Relaxed structures from a DFT study of these cases:
- the etch step (*Si)2SiF2 + F2(g) → (*Si)SiF3 + *SiF (F2 breaking the Si-Si back bond; once the site has reacted with 1 F2) on Si(100)-(2×1), with one F on each dimer atom
- the etch step F2(g) → F (on a further Si and a further Si) + F (on the site's own Si), with the surface's Si-Si parted (the first reaction of F2 near the Si-Si back bond of (*Si)2SiF2; once the site has reacted with 1 F2) on Si(100)-(2×1), with one F on each dimer atom

They can include metastable forms and reference structures, such as a clean host or a free molecule. Learned potentials proposed many of the starting structures, and made any amorphous part.

A slab (F12H16Si56), relaxed in r2SCAN+rVV10 with the first 32 atoms held:
84
Lattice="10.8715 0 0 0 10.8715 0 0 0 25" pbc="T T F"
H 0.806 0.806 6.004
H 6.24 0.804 6
H 1.912 1.912 6.004
H 7.35 1.914 6
H 3.523 3.523 6.004
H 8.957 3.522 6
H 4.63 4.63 6.004
H 10.068 4.632 6
H 0.804 6.24 6
H 6.241 6.241 6.004
H 1.914 7.35 6
H 7.348 7.348 6.004
H 3.522 8.957 6
H 8.959 8.959 6.004
H 4.632 10.068 6
H 10.066 10.066 6.004
Si 0 0 6.927
Si 5.436 0 6.927
Si 2.718 2.718 6.927
Si 8.154 2.718 6.927
Si 0 5.436 6.927
Si 5.436 5.436 6.927
Si 2.718 8.154 6.927
Si 8.154 8.154 6.927
Si 4.077 1.359 8.286
Si 9.513 1.359 8.286
Si 1.359 4.077 8.286
Si 6.795 4.077 8.286
Si 4.077 6.795 8.286
Si 9.513 6.795 8.286
Si 1.359 9.513 8.286
Si 6.795 9.513 8.286
Si 8.136 0.016 9.645
Si 5.457 2.696 9.644
Si 10.865 2.735 9.64
Si 8.16 5.424 9.642
Si 2.694 5.457 9.644
Si 0.019 8.132 9.647
Si 5.425 8.158 9.64
Si 2.731 10.868 9.64
Si 4.074 4.077 10.928
Si 9.511 9.507 10.937
Si 1.375 1.382 10.959
Si 9.516 4.082 11.034
Si 6.781 6.78 10.964
Si 4.077 9.511 11.026
Si 6.798 1.358 11.069
Si 1.355 6.789 11.076
Si 0.004 0.008 12.252
Si 2.742 2.754 12.304
Si 5.405 5.406 12.295
Si 8.153 8.144 12.276
Si 8.18 2.732 12.43
Si 2.731 8.173 12.428
Si 5.428 10.844 12.426
Si 10.845 5.424 12.453
Si 9.562 1.302 13.716
Si 4.019 1.368 13.71
Si 1.368 4.011 13.75
Si 6.784 4.143 13.718
Si 4.139 6.778 13.722
Si 6.847 9.463 13.727
Si 1.303 9.562 13.705
Si 9.465 6.854 13.755
Si 2.217 0.469 14.93
Si 0.495 2.17 14.943
Si 5.944 7.67 14.948
Si 10.365 8.691 14.92
Si 8.657 10.37 14.917
Si 5.556 2.597 14.984
Si 2.572 5.589 15.006
Si 7.656 5.951 14.957
F 1.492 6.705 15.405
F 6.631 1.526 15.496
F 4.929 3.214 16.298
F 2.619 0.08 16.429
F 3.121 5.056 16.388
F 5.537 8.057 16.447
F 0.111 2.488 16.466
F 8.005 5.538 16.462
F 10.682 8.485 16.473
F 8.375 10.659 16.463
F 10.81 4.789 17.178
F 10.65 6.116 17.605

A slab (F12H16Si56), relaxed in r2SCAN+rVV10 with the first 32 atoms held:
84
Lattice="10.8715 0 0 0 10.8715 0 0 0 25" pbc="T T F"
H 0.806 0.806 6.004
H 6.24 0.804 6
H 1.912 1.912 6.004
H 7.35 1.914 6
H 3.523 3.523 6.004
H 8.957 3.522 6
H 4.63 4.63 6.004
H 10.068 4.632 6
H 0.804 6.24 6
H 6.241 6.241 6.004
H 1.914 7.35 6
H 7.348 7.348 6.004
H 3.522 8.957 6
H 8.959 8.959 6.004
H 4.632 10.068 6
H 10.066 10.066 6.004
Si 0 0 6.927
Si 5.436 0 6.927
Si 2.718 2.718 6.927
Si 8.154 2.718 6.927
Si 0 5.436 6.927
Si 5.436 5.436 6.927
Si 2.718 8.154 6.927
Si 8.154 8.154 6.927
Si 4.077 1.359 8.286
Si 9.513 1.359 8.286
Si 1.359 4.077 8.286
Si 6.795 4.077 8.286
Si 4.077 6.795 8.286
Si 9.513 6.795 8.286
Si 1.359 9.513 8.286
Si 6.795 9.513 8.286
Si 8.136 0.016 9.645
Si 5.457 2.696 9.644
Si 10.865 2.736 9.64
Si 8.16 5.424 9.642
Si 2.693 5.457 9.643
Si 0.019 8.132 9.647
Si 5.425 8.158 9.64
Si 2.73 10.868 9.64
Si 4.072 4.076 10.926
Si 9.511 9.506 10.938
Si 1.375 1.383 10.958
Si 9.516 4.083 11.034
Si 6.782 6.78 10.964
Si 4.077 9.511 11.025
Si 6.798 1.358 11.069
Si 1.354 6.788 11.077
Si 0.004 0.009 12.251
Si 2.741 2.754 12.305
Si 5.405 5.405 12.291
Si 8.154 8.142 12.279
Si 8.181 2.733 12.43
Si 2.73 8.173 12.426
Si 5.428 10.844 12.425
Si 10.844 5.424 12.457
Si 9.562 1.303 13.717
Si 4.019 1.368 13.709
Si 6.782 4.143 13.714
Si 4.141 6.779 13.717
Si 6.847 9.465 13.727
Si 1.303 9.562 13.703
Si 1.369 4.011 13.753
Si 9.465 6.853 13.763
Si 2.218 0.467 14.928
Si 0.497 2.168 14.944
Si 5.941 7.672 14.945
Si 10.366 8.694 14.921
Si 8.657 10.372 14.917
Si 5.555 2.599 14.982
Si 2.575 5.593 15.004
Si 7.649 5.95 14.957
F 1.497 6.712 15.397
F 6.63 1.53 15.498
F 4.925 3.219 16.294
F 2.62 0.077 16.427
F 3.121 5.064 16.389
F 5.531 8.057 16.443
F 0.116 2.478 16.469
F 7.979 5.532 16.465
F 10.69 8.499 16.476
F 8.373 10.661 16.463
F 10.77 4.784 17.132
F 10.6 6.128 17.497

A slab (F10H16Si56), relaxed in r2SCAN+rVV10 with the first 32 atoms held:
82
Lattice="10.8715 0 0 0 10.8715 0 0 0 27.5" pbc="T T F"
H 0.806 0.806 6.004
H 6.24 0.804 6
H 1.912 1.912 6.004
H 7.35 1.914 6
H 3.523 3.523 6.004
H 8.957 3.522 6
H 4.63 4.63 6.004
H 10.068 4.632 6
H 0.804 6.24 6
H 6.241 6.241 6.004
H 1.914 7.35 6
H 7.348 7.348 6.004
H 3.522 8.957 6
H 8.959 8.959 6.004
H 4.632 10.068 6
H 10.066 10.066 6.004
Si 0 0 6.927
Si 5.436 0 6.927
Si 2.718 2.718 6.927
Si 8.154 2.718 6.927
Si 0 5.436 6.927
Si 5.436 5.436 6.927
Si 2.718 8.154 6.927
Si 8.154 8.154 6.927
Si 4.077 1.359 8.286
Si 9.513 1.359 8.286
Si 1.359 4.077 8.286
Si 6.795 4.077 8.286
Si 4.077 6.795 8.286
Si 9.513 6.795 8.286
Si 1.359 9.513 8.286
Si 6.795 9.513 8.286
Si 8.135 0.018 9.646
Si 5.459 2.695 9.644
Si 10.866 2.731 9.64
Si 8.159 5.423 9.64
Si 2.695 5.459 9.644
Si 0.018 8.135 9.646
Si 5.422 8.159 9.64
Si 2.731 10.866 9.641
Si 4.077 4.077 10.925
Si 9.512 9.513 10.939
Si 1.375 1.376 10.961
Si 9.513 4.077 11.03
Si 6.778 6.778 10.961
Si 4.077 9.513 11.03
Si 6.796 1.358 11.073
Si 1.358 6.796 11.073
Si 0.006 0.006 12.266
Si 2.748 2.748 12.296
Si 5.406 5.405 12.296
Si 8.148 8.147 12.266
Si 8.181 2.728 12.435
Si 10.845 5.425 12.436
Si 2.728 8.18 12.435
Si 5.425 10.845 12.436
Si 9.564 1.302 13.729
Si 4.013 1.371 13.721
Si 1.371 4.012 13.721
Si 6.784 4.141 13.721
Si 4.141 6.782 13.721
Si 9.462 6.852 13.729
Si 6.851 9.462 13.729
Si 1.302 9.563 13.729
Si 2.204 0.487 14.949
Si 0.487 2.203 14.949
Si 7.667 5.95 14.949
Si 5.95 7.666 14.949
Si 10.361 8.664 14.926
Si 8.665 10.361 14.924
Si 5.57 2.584 14.99
Si 2.584 5.569 14.99
F 6.654 1.5 15.455
F 1.499 6.654 15.453
F 4.987 3.171 16.337
F 3.165 4.989 16.341
F 2.61 0.102 16.448
F 0.102 2.608 16.449
F 8.052 5.544 16.448
F 5.544 8.051 16.448
F 10.647 8.38 16.472
F 8.378 10.647 16.47

A slab (F12H16Si56), relaxed in r2SCAN+rVV10 with the first 32 atoms held:
84
Lattice="10.8715 0 0 0 10.8715 0 0 0 22.5" pbc="T T F"
H 0.806 0.806 6.004
H 6.24 0.804 6
H 1.912 1.912 6.004
H 7.35 1.914 6
H 3.523 3.523 6.004
H 8.957 3.522 6
H 4.63 4.63 6.004
H 10.068 4.632 6
H 0.804 6.24 6
H 6.241 6.241 6.004
H 1.914 7.35 6
H 7.348 7.348 6.004
H 3.522 8.957 6
H 8.959 8.959 6.004
H 4.632 10.068 6
H 10.066 10.066 6.004
Si 0 0 6.927
Si 5.436 0 6.927
Si 2.718 2.718 6.927
Si 8.154 2.718 6.927
Si 0 5.436 6.927
Si 5.436 5.436 6.927
Si 2.718 8.154 6.927
Si 8.154 8.154 6.927
Si 4.077 1.359 8.286
Si 9.513 1.359 8.286
Si 1.359 4.077 8.286
Si 6.795 4.077 8.286
Si 4.077 6.795 8.286
Si 9.513 6.795 8.286
Si 1.359 9.513 8.286
Si 6.795 9.513 8.286
Si 8.133 0.021 9.645
Si 5.456 2.707 9.644
Si 10.854 2.738 9.634
Si 2.697 5.46 9.644
Si 0.026 8.131 9.647
Si 5.426 8.154 9.646
Si 2.74 10.847 9.613
Si 8.155 5.427 9.668
Si 1.335 1.312 10.893
Si 4.057 4.068 10.936
Si 9.499 9.493 10.928
Si 6.734 6.758 11.005
Si 4.096 9.534 11.02
Si 6.802 1.379 11.067
Si 9.547 4.098 11.064
Si 1.389 6.815 11.082
Si 2.715 2.645 12.194
Si 8.148 8.135 12.266
Si 10.854 10.861 12.255
Si 8.173 2.757 12.437
Si 5.333 5.395 12.373
Si 2.748 8.23 12.433
Si 5.438 10.87 12.433
Si 0.045 5.449 12.482
Si 9.564 1.325 13.704
Si 3.997 1.377 13.702
Si 1.4 3.886 13.654
Si 6.772 4.149 13.747
Si 9.487 6.863 13.736
Si 6.908 9.525 13.707
Si 1.303 9.588 13.727
Si 4.17 6.912 13.776
F 2.633 4.464 14.571
Si 0.471 2.183 14.949
Si 7.689 5.968 14.942
Si 6.049 7.746 14.919
Si 10.367 8.688 14.928
Si 8.691 10.407 14.923
Si 2.203 0.499 14.959
Si 5.458 2.674 15.006
F 1.305 6.373 15.463
F 6.461 1.617 15.665
Si 2.851 6.693 15.69
F 4.725 3.408 16.203
F 2.818 8.195 16.202
F 0.071 2.624 16.434
F 5.665 8.083 16.439
F 2.619 0.158 16.462
F 8.05 5.575 16.45
F 10.672 8.393 16.47
F 8.372 10.72 16.456
F 3.377 5.802 16.864
